Relaxed structures from a DFT study of S at the Σ3 (112)[1-10] symmetric tilt grain boundary in fcc Cu

They can include metastable forms and reference structures, such as a clean host or a free molecule. Learned potentials proposed many of the starting structures, and made any amorphous part.

A slab (231 Cu and 1 S atoms), relaxed in r2SCAN with the first 20 atoms held:
232
Lattice="5.0567 6.1932 0 -5.0567 6.1932 0 0 0 54.39" pbc="T T F"
Cu -2.526 3.67 26.237
Cu 0.003 3.67 26.237
Cu 2.531 3.67 26.237
Cu 0.003 9.863 26.237
Cu -3.79 5.796 26.675
Cu -1.262 5.796 26.675
Cu 1.267 5.796 26.675
Cu 3.795 5.796 26.675
Cu -1.262 1.969 27.656
Cu 1.267 1.969 27.656
Cu -1.262 8.162 27.656
Cu 1.267 8.162 27.656
Cu 0.003 0.103 28.703
Cu -1.262 4.193 28.675
Cu 1.267 4.193 28.675
Cu -2.526 6.297 28.703
Cu 0.003 6.297 28.703
Cu 2.531 6.297 28.703
Cu -1.262 10.386 28.675
Cu 1.267 10.386 28.675
Cu -1.275 3.773 6.473
Cu 1.253 3.773 6.473
Cu -1.275 9.966 6.473
Cu 1.253 9.966 6.473
Cu -2.54 5.8 7.101
Cu -0.011 5.8 7.101
Cu 2.517 5.8 7.101
Cu -0.011 11.993 7.101
Cu -1.276 1.65 7.756
Cu 1.252 1.65 7.756
Cu -1.276 7.843 7.756
Cu 1.252 7.843 7.756
Cu -2.54 3.702 8.556
Cu -0.012 3.702 8.556
Cu 2.517 3.702 8.556
Cu -0.012 9.895 8.556
Cu -3.804 5.802 9.268
Cu -1.276 5.802 9.268
Cu 1.253 5.802 9.268
Cu 3.781 5.802 9.268
Cu -0.01 1.665 9.987
Cu -2.539 7.858 9.987
Cu -0.011 7.858 9.987
Cu 2.518 7.858 9.987
Cu -1.274 3.734 10.725
Cu 1.255 3.734 10.725
Cu -1.274 9.928 10.725
Cu 1.255 9.928 10.725
Cu -2.537 5.799 11.455
Cu -0.008 5.799 11.455
Cu 2.52 5.799 11.455
Cu -0.008 11.992 11.455
Cu -1.272 1.668 12.18
Cu 1.256 1.668 12.18
Cu -1.272 7.861 12.18
Cu 1.256 7.861 12.18
Cu -2.536 3.732 12.914
Cu -0.008 3.732 12.914
Cu 2.521 3.732 12.914
Cu -0.008 9.925 12.914
Cu -3.8 5.796 13.646
Cu -1.271 5.796 13.646
Cu 1.257 5.796 13.646
Cu 3.785 5.796 13.646
Cu -0.006 1.666 14.372
Cu -2.534 7.859 14.372
Cu -0.006 7.859 14.372
Cu 2.522 7.859 14.372
Cu -1.269 3.729 15.103
Cu 1.259 3.729 15.103
Cu -1.269 9.922 15.103
Cu 1.259 9.922 15.103
Cu -2.533 5.791 15.834
Cu -0.004 5.792 15.834
Cu 2.524 5.791 15.834
Cu -0.004 11.985 15.834
Cu -1.268 1.662 16.561
Cu 1.26 1.662 16.561
Cu -1.268 7.856 16.561
Cu 1.26 7.856 16.561
Cu -2.532 3.725 17.297
Cu -0.004 3.725 17.297
Cu 2.525 3.725 17.297
Cu -0.004 9.918 17.297
Cu -3.795 5.787 18.024
Cu -1.267 5.787 18.024
Cu 1.262 5.787 18.024
Cu 3.79 5.787 18.024
Cu -0.001 1.659 18.746
Cu -2.53 7.852 18.746
Cu -0.001 7.852 18.746
Cu 2.527 7.852 18.746
Cu -1.265 3.722 19.495
Cu 1.263 3.722 19.495
Cu -1.265 9.915 19.496
Cu 1.263 9.915 19.495
Cu -2.529 5.783 20.211
Cu -0.001 5.782 20.211
Cu 2.528 5.782 20.211
Cu -0.001 11.976 20.211
Cu -1.264 1.655 20.929
Cu 1.264 1.655 20.929
Cu -1.264 7.848 20.929
Cu 1.264 7.848 20.929
Cu -2.528 3.716 21.702
Cu 0.001 3.716 21.702
Cu 2.529 3.716 21.702
Cu 0.001 9.91 21.702
Cu -3.791 5.774 22.392
Cu -1.263 5.774 22.392
Cu 1.266 5.774 22.392
Cu 3.794 5.774 22.392
Cu 0.002 1.652 23.105
Cu -2.526 7.845 23.105
Cu 0.002 7.845 23.105
Cu 2.531 7.845 23.105
Cu -1.262 3.711 23.931
Cu 1.267 3.711 23.931
Cu -1.262 9.904 23.931
Cu 1.267 9.904 23.931
Cu -2.525 5.763 24.556
Cu 0.003 5.763 24.556
Cu 2.531 5.763 24.555
Cu 0.003 11.956 24.556
Cu -1.26 1.648 25.266
Cu 1.269 1.648 25.266
Cu -1.26 7.841 25.266
Cu 1.268 7.842 25.266
Cu 0.004 2.362 29.819
Cu -2.524 8.556 29.82
Cu 0.004 8.556 29.819
Cu 2.533 8.556 29.82
Cu -3.789 6.603 30.741
Cu -1.26 6.603 30.742
Cu 1.268 6.603 30.741
Cu 3.797 6.602 30.741
Cu -2.524 4.519 31.043
Cu 0.006 4.519 31.042
Cu 2.533 4.519 31.045
Cu 0.005 10.712 31.045
Cu -1.26 2.547 32.008
Cu 1.269 2.548 32.007
Cu -1.26 8.741 32.007
Cu 1.269 8.741 32.007
Cu 0.004 0.491 32.819
Cu -2.525 6.685 32.819
Cu 0.004 6.685 32.82
Cu 2.532 6.684 32.819
Cu -1.261 4.621 33.357
Cu 1.267 4.621 33.36
Cu -1.261 10.814 33.362
Cu 1.268 10.815 33.36
Cu 0.003 2.583 34.196
Cu -2.526 8.776 34.195
Cu 0.003 8.777 34.195
Cu 2.531 8.776 34.196
Cu 3.795 6.704 34.949
Cu -3.791 6.704 34.952
Cu -1.263 6.705 34.95
Cu 1.266 6.705 34.952
Cu -2.527 4.644 35.603
Cu -0.001 4.644 35.603
Cu 2.528 4.643 35.604
Cu 0.001 10.836 35.604
Cu -1.265 2.588 36.383
Cu 1.264 2.588 36.382
Cu -1.264 8.781 36.38
Cu 1.264 8.78 36.382
Cu -0.004 0.52 37.117
Cu -2.53 6.713 37.118
Cu -0.001 6.713 37.118
Cu 2.529 6.713 37.117
Cu -3.795 4.653 37.814
Cu -1.267 4.653 37.819
Cu 1.262 4.652 37.815
Cu 3.79 4.653 37.816
Cu -0.003 2.591 38.57
Cu -2.53 8.785 38.568
Cu -0.004 8.786 38.567
Cu 2.526 8.785 38.569
Cu -3.799 6.72 39.296
Cu -1.267 6.721 39.297
Cu 1.264 6.72 39.297
Cu 3.789 6.72 39.305
Cu -2.534 4.657 40.015
Cu -0.003 4.657 40.016
Cu 2.523 4.659 40.016
Cu -0.003 10.852 40.016
Cu -1.27 2.593 40.757
Cu 1.258 2.595 40.752
Cu -1.269 8.791 40.756
Cu 1.26 8.788 40.753
Cu -0.005 0.532 41.495
Cu -2.537 6.723 41.477
Cu -0.003 6.722 41.476
Cu 2.522 6.725 41.496
Cu -3.797 4.661 42.213
Cu -1.271 4.66 42.208
Cu 1.255 4.661 42.214
Cu 3.786 4.668 42.209
Cu -2.539 8.792 42.938
Cu -0.004 8.792 42.937
Cu -0.007 2.603 42.95
Cu 2.521 8.795 42.95
Cu -3.794 6.725 43.679
Cu -1.272 6.731 43.652
Cu 1.25 6.725 43.679
Cu 3.785 6.743 43.697
Cu -2.531 4.66 44.414
Cu -0.014 4.662 44.415
Cu 2.524 4.664 44.395
Cu -0.012 10.857 44.396
Cu -1.274 2.63 45.146
Cu 1.264 2.591 45.126
Cu -1.274 8.805 45.11
Cu 1.245 8.784 45.127
Cu -2.524 6.68 45.832
Cu -0.024 6.681 45.833
Cu 0.006 0.503 45.852
Cu 2.503 6.697 45.852
Cu 1.286 4.601 46.609
Cu 3.783 4.648 46.63
Cu 1.222 10.794 46.609
Cu -1.275 4.67 46.708
Cu -0.005 2.587 47.292
Cu -2.535 8.779 47.309
Cu -0.016 8.778 47.309
Cu 2.513 8.781 47.293
Cu -3.797 6.719 47.939
Cu 1.25 6.72 47.94
Cu 3.783 6.757 47.926
S -1.275 6.917 48.055

A slab (232 Cu and 1 S atoms), relaxed in r2SCAN with the first 20 atoms held:
233
Lattice="5.0567 6.1932 0 -5.0567 6.1932 0 0 0 54.39" pbc="T T F"
Cu -2.526 3.67 26.237
Cu 0.003 3.67 26.237
Cu 2.531 3.67 26.237
Cu 0.003 9.863 26.237
Cu -3.79 5.796 26.675
Cu -1.262 5.796 26.675
Cu 1.267 5.796 26.675
Cu 3.795 5.796 26.675
Cu -1.262 1.969 27.656
Cu 1.267 1.969 27.656
Cu -1.262 8.162 27.656
Cu 1.267 8.162 27.656
Cu 0.003 0.103 28.703
Cu -1.262 4.193 28.675
Cu 1.267 4.193 28.675
Cu -2.526 6.297 28.703
Cu 0.003 6.297 28.703
Cu 2.531 6.297 28.703
Cu -1.262 10.386 28.675
Cu 1.267 10.386 28.675
S -0.014 4.777 5.045
Cu -1.358 3.703 6.39
Cu 1.331 3.704 6.39
Cu -1.247 9.954 6.477
Cu 1.221 9.954 6.478
Cu -0.013 5.859 7.001
Cu -2.563 5.796 7.103
Cu 2.538 5.797 7.104
Cu -0.012 11.996 7.11
Cu -1.284 1.645 7.783
Cu 1.258 1.645 7.783
Cu -1.285 7.856 7.769
Cu 1.26 7.856 7.77
Cu -2.529 3.695 8.542
Cu -0.013 3.705 8.527
Cu 2.504 3.694 8.542
Cu -0.013 9.902 8.57
Cu -1.261 5.8 9.236
Cu 1.236 5.801 9.235
Cu -3.794 5.795 9.27
Cu 3.77 5.794 9.271
Cu -0.011 1.665 9.989
Cu -2.536 7.853 10.002
Cu -0.011 7.856 9.981
Cu 2.513 7.853 10.002
Cu -1.275 3.737 10.714
Cu 1.254 3.737 10.713
Cu -1.276 9.922 10.726
Cu 1.254 9.922 10.726
Cu -2.533 5.794 11.448
Cu -0.009 5.794 11.446
Cu 2.515 5.794 11.449
Cu -0.009 11.989 11.446
Cu -1.272 1.667 12.179
Cu 1.255 1.667 12.179
Cu -1.269 7.856 12.179
Cu 1.251 7.857 12.179
Cu -2.537 3.729 12.91
Cu -0.009 3.729 12.905
Cu 2.519 3.729 12.911
Cu -0.008 9.923 12.918
Cu -3.8 5.794 13.64
Cu -1.272 5.792 13.642
Cu 1.256 5.793 13.642
Cu 3.785 5.794 13.64
Cu -0.007 1.662 14.372
Cu -2.533 7.857 14.367
Cu -0.007 7.857 14.373
Cu 2.519 7.857 14.368
Cu -1.269 3.726 15.1
Cu 1.257 3.726 15.1
Cu -1.272 9.921 15.104
Cu 1.26 9.921 15.104
Cu -2.533 5.789 15.83
Cu -0.005 5.79 15.832
Cu 2.523 5.789 15.83
Cu -0.005 11.981 15.83
Cu -1.271 1.66 16.556
Cu 1.262 1.66 16.557
Cu -1.268 7.854 16.56
Cu 1.26 7.854 16.56
Cu -2.532 3.723 17.296
Cu -0.004 3.724 17.296
Cu 2.523 3.723 17.296
Cu -0.004 9.916 17.296
Cu -3.796 5.785 18.021
Cu -1.268 5.785 18.022
Cu 1.262 5.785 18.021
Cu 3.79 5.785 18.021
Cu -0.002 1.657 18.741
Cu -0.002 7.85 18.746
Cu -2.531 7.85 18.745
Cu 2.527 7.85 18.745
Cu -1.265 3.72 19.495
Cu 1.262 3.72 19.495
Cu -1.266 9.913 19.494
Cu 1.263 9.913 19.494
Cu -2.53 5.781 20.209
Cu -0.001 5.781 20.208
Cu 2.527 5.781 20.209
Cu -0.001 11.974 20.21
Cu -1.264 1.655 20.927
Cu 1.263 1.655 20.927
Cu -1.265 7.847 20.928
Cu 1.264 7.847 20.928
Cu -2.529 3.716 21.702
Cu 0 3.716 21.703
Cu 2.529 3.716 21.701
Cu 0 9.909 21.701
Cu -3.791 5.774 22.391
Cu -1.263 5.773 22.39
Cu 1.264 5.773 22.39
Cu 3.793 5.774 22.391
Cu 0.002 1.651 23.104
Cu -2.527 7.845 23.103
Cu 0.001 7.845 23.105
Cu 2.53 7.845 23.104
Cu -1.263 3.711 23.931
Cu 1.267 3.711 23.931
Cu -1.262 9.904 23.931
Cu 1.266 9.904 23.931
Cu -2.526 5.762 24.555
Cu 0.002 5.763 24.555
Cu 2.531 5.763 24.555
Cu 0.002 11.956 24.555
Cu -1.261 1.648 25.266
Cu 1.267 1.648 25.266
Cu -1.262 7.841 25.266
Cu 1.268 7.841 25.266
Cu 0.004 2.363 29.82
Cu -2.525 8.556 29.82
Cu 0.004 8.556 29.82
Cu 2.532 8.556 29.82
Cu -3.789 6.604 30.742
Cu -1.26 6.604 30.742
Cu 1.268 6.604 30.742
Cu 3.797 6.604 30.742
Cu -2.523 4.52 31.044
Cu 0.005 4.52 31.044
Cu 2.534 4.52 31.044
Cu 0.005 10.713 31.044
Cu -1.259 2.549 32.007
Cu 1.269 2.549 32.007
Cu -1.259 8.742 32.007
Cu 1.269 8.742 32.007
Cu 0.004 0.493 32.821
Cu -2.525 6.686 32.821
Cu 0.004 6.686 32.82
Cu 2.532 6.686 32.821
Cu -1.261 4.622 33.361
Cu 1.267 4.622 33.361
Cu -1.261 10.816 33.361
Cu 1.267 10.816 33.361
Cu 0.003 2.584 34.196
Cu -2.526 8.778 34.196
Cu 0.003 8.778 34.195
Cu 2.531 8.778 34.196
Cu -3.791 6.706 34.952
Cu -1.262 6.706 34.952
Cu 1.266 6.706 34.952
Cu 3.794 6.706 34.952
Cu -2.528 4.645 35.606
Cu 0 4.645 35.605
Cu 2.529 4.645 35.605
Cu 0 10.838 35.605
Cu -1.264 2.59 36.382
Cu 1.264 2.59 36.382
Cu -1.264 8.783 36.382
Cu 1.264 8.783 36.382
Cu -0.002 0.521 37.119
Cu -2.53 6.715 37.119
Cu -0.002 6.715 37.119
Cu 2.527 6.715 37.119
Cu -3.795 4.654 37.819
Cu -1.267 4.654 37.819
Cu 1.261 4.654 37.819
Cu 3.79 4.654 37.819
Cu -0.003 2.593 38.568
Cu -2.531 8.786 38.569
Cu -0.003 8.786 38.569
Cu 2.526 8.786 38.568
Cu -3.796 6.721 39.302
Cu -1.268 6.721 39.302
Cu 1.261 6.721 39.302
Cu 3.789 6.721 39.302
Cu -2.533 4.658 40.019
Cu -0.005 4.658 40.019
Cu 2.523 4.658 40.019
Cu -0.005 10.852 40.019
Cu -1.27 2.597 40.755
Cu 1.258 2.597 40.755
Cu -1.27 8.79 40.755
Cu 1.258 8.79 40.755
Cu -0.007 0.531 41.487
Cu -2.535 6.724 41.487
Cu -0.007 6.724 41.487
Cu 2.522 6.724 41.487
Cu -3.799 4.662 42.217
Cu -1.271 4.662 42.217
Cu 1.257 4.662 42.217
Cu 3.786 4.662 42.217
Cu -0.007 2.6 42.945
Cu -2.536 8.793 42.945
Cu -0.007 8.793 42.945
Cu 2.521 8.793 42.945
Cu -3.801 6.728 43.675
Cu -1.273 6.728 43.675
Cu 1.256 6.728 43.675
Cu 3.784 6.728 43.675
Cu -2.538 4.659 44.413
Cu -0.01 4.659 44.413
Cu 2.519 4.659 44.413
Cu -0.009 10.852 44.413
Cu -1.274 2.603 45.132
Cu 1.254 2.603 45.132
Cu -1.275 8.796 45.132
Cu 1.254 8.796 45.132
Cu -0.01 0.502 45.846
Cu -2.539 6.695 45.845
Cu -0.01 6.695 45.845
Cu 2.518 6.696 45.846
Cu -1.275 4.644 46.645
Cu 1.253 4.644 46.645
Cu 3.782 4.644 46.645
Cu 1.253 10.837 46.645
Cu -0.01 2.6 47.3
Cu -2.538 8.793 47.3
Cu -0.01 8.793 47.3
Cu 2.518 8.794 47.3
Cu -3.802 6.767 47.93
Cu -1.274 6.767 47.93
Cu 1.254 6.767 47.93
Cu 3.783 6.767 47.93
